Relaxed structures: SrZrO3/Sr0.5Pb0.5HfO3 on SrZrO3(001)

Each layer is strained to the substrate's lattice, and an alloy is one ordered cell. In a superlattice, the layers' middles were held while the interfaces relaxed.

Bulk Sr0.5Pb0.5HfO3, strained in its (001) plane, started from a⁻a⁻c⁻ tilts (Sr0.5Pb0.5HfO3), relaxed in r2SCAN:
{"group": "P2/c", "cell": {"a": 5.812, "b": 5.812, "c": 8.156, "beta": 90.01}, "sites": [["Hf", "2c", 0, 0.5, 0], ["Hf", "2d", 0.5, 0, 0], ["O", "2e", 0, 0.429, 0.25], ["O", "2f", 0.5, 0.0752, 0.25], ["O", "4g", 0.2529, 0.2531, 0.5415], ["O", "4g", 0.2537, 0.2539, 0.9586], ["Pb", "2e", 0, 0.0192, 0.75], ["Sr", "2f", 0.5, 0.4936, 0.75]]}
